Relaxed crystal structures

NH4RbCd2F6 (Pmn21), relaxed in r2SCAN+rVV10:
{"group": "Pmn2_1", "cell": {"a": 8.877, "b": 6.121, "c": 6.154}, "sites": [["Rb", "2a", 0, 0.254, 0.505], ["N", "2a", 0, 0.7663, 1.0106], ["H", "2a", 0, 0.9328, 0.9881], ["H", "2a", 0, 0.7392, 0.1762], ["H", "4b", 0.0947, 0.6978, 0.9409], ["Cd", "4b", 0.2497, 0.7513, 0.5064], ["F", "2a", 0, 0.2322, 0.026], ["F", "2a", 0, 0.7344, 0.4616], ["F", "4b", 0.2352, 0.0363, 0.7206], ["F", "4b", 0.2323, 0.5468, 0.8031]]}

Cd2(NH3)F4 (R-3m), relaxed in r2SCAN+rVV10:
{"group": "R-3m", "cell": {"a": 3.845, "c": 51.086}, "sites": [["Cd", "6c", 0, 0, 0.6965], ["Cd", "6c", 0, 0, 0.0894], ["F", "6c", 0, 0, 0.3485], ["F", "6c", 0, 0, 0.0445], ["F", "6c", 0, 0, 0.7414], ["F", "6c", 0, 0, 0.4385], ["N", "6c", 0, 0, 0.1367], ["H", "18h", 0.1447, 0.8553, 0.1424]]}

(NH4)4Rb4NaCd6InF24 (P-1), relaxed in r2SCAN+rVV10:
{"group": "P-1", "cell": {"a": 8.616, "b": 8.819, "c": 8.725, "alpha": 89.95, "beta": 90.04, "gamma": 90.74}, "sites": [["Na", "1a", 0, 0, 0], ["In", "1h", 0.5, 0.5, 0.5], ["Cd", "1b", 0, 0, 0.5], ["Cd", "1c", 0, 0.5, 0], ["Cd", "1d", 0.5, 0, 0], ["Cd", "1e", 0.5, 0.5, 0], ["Cd", "1f", 0.5, 0, 0.5], ["Cd", "1g", 0, 0.5, 0.5], ["Rb", "2i", 0.2402, 0.2366, 0.7639], ["Rb", "2i", 0.7685, 0.2376, 0.2388], ["N", "2i", 0.2438, 0.2373, 0.2423], ["N", "2i", 0.7671, 0.2411, 0.7609], ["H", "2i", 0.318, 0.2382, 0.1497], ["H", "2i", 0.311, 0.2347, 0.3389], ["H", "2i", 0.1689, 0.1433, 0.2388], ["H", "2i", 0.1768, 0.3337, 0.2428], ["H", "2i", 0.8368, 0.2409, 0.6649], ["H", "2i", 0.8407, 0.2381, 0.8555], ["H", "2i", 0.6928, 0.1485, 0.7601], ["H", "2i", 0.7019, 0.3375, 0.7615], ["F", "2i", 0.2544, -0.0019, 0.9715], ["F", "2i", 0.9884, 0.2548, 0.9811], ["F", "2i", 0.024, 0.0192, 0.254], ["F", "2i", 0.4844, 0.2543, 0.0284], ["F", "2i", -0.0147, 0.2538, 0.5246], ["F", "2i", 0.7467, -0.0046, 0.4636], ["F", "2i", 0.5294, 0.029, 0.7458], ["F", "2i", 0.2534, 0.5008, 0.955], ["F", "2i", 0.0376, 0.4735, 0.2539], ["F", "2i", 0.4899, 0.2644, 0.4711], ["F", "2i", 0.7372, 0.5015, 0.4575], ["F", "2i", 0.5384, 0.4714, 0.7352]]}

Cd(OH)F (P212121), relaxed in r2SCAN:
{"group": "P2_12_12_1", "cell": {"a": 4.815, "b": 5.557, "c": 6.855}, "sites": [["Cd", "4a", 0.2647, -0.0149, 0.1257], ["O", "4a", 0.5107, 0.1249, 0.3781], ["F", "4a", 0.9737, 0.8474, 0.3743], ["H", "4a", 0.6716, 0.0176, 0.3819]]}

CdF2·H2O (P21), relaxed in r2SCAN+rVV10:
{"group": "P2_1", "cell": {"a": 5.875, "b": 3.56, "c": 5.832, "beta": 87.21}, "sites": [["Cd", "2a", 0.741, 0.25, 0.0945], ["F", "2a", 0.1304, 0.2478, 0.1111], ["F", "2a", 0.5085, 0.7539, 0.2005], ["O", "2a", 0.8193, 0.2613, 0.475], ["H", "2a", 0.9183, 0.4721, 0.51], ["H", "2a", 0.6935, 0.2586, 0.5934]]}

CdF2·H2O (C2), relaxed in r2SCAN+rVV10:
{"group": "C2", "cell": {"a": 6.432, "b": 3.8, "c": 10.416, "beta": 100.35}, "sites": [["Cd", "4c", 0.2105, 0, 0.1534], ["F", "4c", 0.8531, 0.0023, 0.0756], ["F", "4c", 0.5617, 0.0084, 0.23], ["O", "4c", 0.2487, 0.0793, 0.4012], ["H", "4c", 0.1385, 0.2502, 0.3682], ["H", "4c", 0.1847, 0.8907, 0.4439]]}

Cd2(OH)F3·H2O (P1), relaxed in r2SCAN+rVV10:
{"group": "P1", "cell": {"a": 6.224, "b": 3.502, "c": 5.466, "alpha": 88.28, "beta": 113.13, "gamma": 95.71}, "sites": [["Cd", "1a", 0.77, 0.25, 0.087], ["Cd", "1a", 0.2307, 0.6914, 0.9636], ["O", "1a", 0.1542, 0.1897, 0.1843], ["H", "1a", 0.2457, 0.2126, 0.3746], ["F", "1a", 0.6152, 0.7258, 0.2341], ["F", "1a", 0.7911, 0.7696, 0.8275], ["F", "1a", 0.383, 0.1937, 0.8028], ["O", "1a", 0.9243, 0.3285, 0.5665], ["H", "1a", 0.8021, 0.5006, 0.5387], ["H", "1a", 0.8669, 0.1001, 0.641]]}

CdF2·H2O (P21), relaxed in r2SCAN+rVV10:
{"group": "P2_1", "cell": {"a": 5.907, "b": 3.623, "c": 11.666, "beta": 85.12}, "sites": [["Cd", "2a", 0.6126, 0.0022, 0.1222], ["Cd", "2a", 0.0946, 0.5, 0.2085], ["F", "2a", 0.9913, 0.0004, 0.1079], ["F", "2a", 0.3898, 0.5022, 0.0702], ["F", "2a", 0.7091, 0.5007, 0.2216], ["F", "2a", 0.3105, 0.0027, 0.26], ["O", "2a", 0.9849, 0.5538, 0.4073], ["O", "2a", 0.5799, 0.8883, 0.4259], ["H", "2a", 0.8294, 0.6567, 0.4069], ["H", "2a", 0.9692, 0.329, 0.4532], ["H", "2a", 0.4845, 0.923, 0.3617], ["H", "2a", 0.5392, 0.0911, 0.4808]]}

NH4Cd2F5 (P21/m), relaxed in r2SCAN+rVV10:
{"group": "P2_1/m", "cell": {"a": 5.965, "b": 11.336, "c": 3.554, "beta": 91.51}, "sites": [["Cd", "4f", 0.7377, 0.0575, 0.2561], ["F", "4f", 0.1262, 0.0559, 0.2505], ["F", "4f", 0.5191, 0.0963, 0.7509], ["F", "2e", 0.8171, 0.25, 0.2984], ["N", "2e", 0.1696, 0.25, 0.8066], ["H", "4f", 0.1568, 0.1764, 0.9749], ["H", "2e", 1.0406, 0.25, 0.6052], ["H", "2e", 0.3238, 0.25, 0.6895]]}

NH4Cd2F5 (Pmmn), relaxed in r2SCAN+rVV10:
{"group": "Pmmn", "origin": 2, "cell": {"a": 3.583, "b": 11.647, "c": 5.823}, "sites": [["Cd", "4e", 0.25, 0.0578, 0.7455], ["F", "4e", 0.25, 0.055, 0.1319], ["F", "4e", 0.75, 0.0935, 0.5192], ["F", "2a", 0.25, 0.25, 0.8204], ["N", "2b", 0.75, 0.25, 0.1804], ["H", "4e", 0.75, 0.1794, 0.2868], ["H", "4f", 0.5228, 0.25, 0.0731]]}

NH4Cd2ClF4 (Pmmn), relaxed in r2SCAN:
{"group": "Pmmn", "origin": 2, "cell": {"a": 3.644, "b": 12.886, "c": 5.917}, "sites": [["Cd", "4e", 0.25, 0.0456, 0.7492], ["F", "4e", 0.25, 0.0526, 0.1295], ["F", "4e", 0.75, 0.0811, 0.5206], ["Cl", "2a", 0.25, 0.25, 0.796], ["N", "2b", 0.75, 0.25, 0.2558], ["H", "4e", 0.75, 0.1842, 0.3571], ["H", "4f", 0.5297, 0.25, 0.1488]]}

(NH4)2Cd4ClF9 (P21/m), relaxed in r2SCAN:
{"group": "P2_1/m", "cell": {"a": 7.214, "b": 12.36, "c": 5.892, "beta": 89.93}, "sites": [["Cd", "4f", 0.1272, 0.0435, 0.746], ["Cd", "4f", 0.6225, 0.0598, 0.7512], ["F", "4f", 0.1284, 0.0507, 0.1316], ["F", "4f", 0.6215, 0.0568, 0.1286], ["F", "4f", 0.3808, 0.0843, 0.5191], ["F", "4f", 0.868, 0.0883, 0.5197], ["F", "2e", 0.6233, 0.25, 0.8378], ["Cl", "2e", 0.1265, 0.25, 0.7838], ["N", "2e", 0.3865, 0.25, 0.2219], ["N", "2e", 0.8583, 0.25, 0.2128], ["H", "4f", 0.3936, 0.1819, 0.3237], ["H", "4f", 0.8516, 0.1828, 0.3165], ["H", "2e", 0.4862, 0.25, 0.0967], ["H", "2e", 0.2643, 0.25, 0.1354], ["H", "2e", 0.7575, 0.25, 0.0883], ["H", "2e", 0.9804, 0.25, 0.1251]]}

NH4Cd2ClF4 (Pnma), relaxed in r2SCAN:
{"group": "Pbnm", "cell": {"a": 6.898, "b": 6.145, "c": 13.059}, "sites": [["Cd", "8d", 0.1156, 0.7494, 0.0449], ["F", "8d", 0.8366, 0.5571, 0.0553], ["F", "8d", 0.0842, 0.1139, 0.0803], ["Cl", "4c", 0.0809, 0.7383, 0.25], ["N", "4c", 0.8993, 0.2568, 0.25], ["H", "8d", 0.9565, 0.1834, 0.1856], ["H", "4c", 0.9432, 0.4167, 0.25], ["H", "4c", 0.7509, 0.2489, 0.25]]}

NH4Cd2F5 (Pnma), relaxed in r2SCAN:
{"group": "Pbnm", "cell": {"a": 6.794, "b": 6.044, "c": 11.922}, "sites": [["Cd", "8d", 0.1098, 0.7504, 0.06], ["F", "8d", 0.83, 0.558, 0.0546], ["F", "8d", 0.0842, 0.115, 0.0938], ["F", "4c", 0.0481, 0.7187, 0.25], ["N", "4c", 0.8583, 0.3049, 0.25], ["H", "8d", 0.914, 0.225, 0.1808], ["H", "4c", 0.9123, 0.4639, 0.25], ["H", "4c", 0.7071, 0.3016, 0.25]]}

NH4Cd2ClF4 (Pnma), relaxed in r2SCAN+rVV10:
{"group": "Pbnm", "cell": {"a": 6.853, "b": 6.084, "c": 12.974}, "sites": [["Cd", "8d", 0.1154, 0.7493, 0.0454], ["F", "8d", 0.8354, 0.5549, 0.0574], ["F", "8d", 0.0832, 0.116, 0.0807], ["Cl", "4c", 0.0858, 0.7412, 0.25], ["N", "4c", 0.894, 0.2602, 0.25], ["H", "8d", 0.9507, 0.1853, 0.1851], ["H", "4c", 0.9408, 0.4209, 0.25], ["H", "4c", 0.7444, 0.255, 0.25]]}
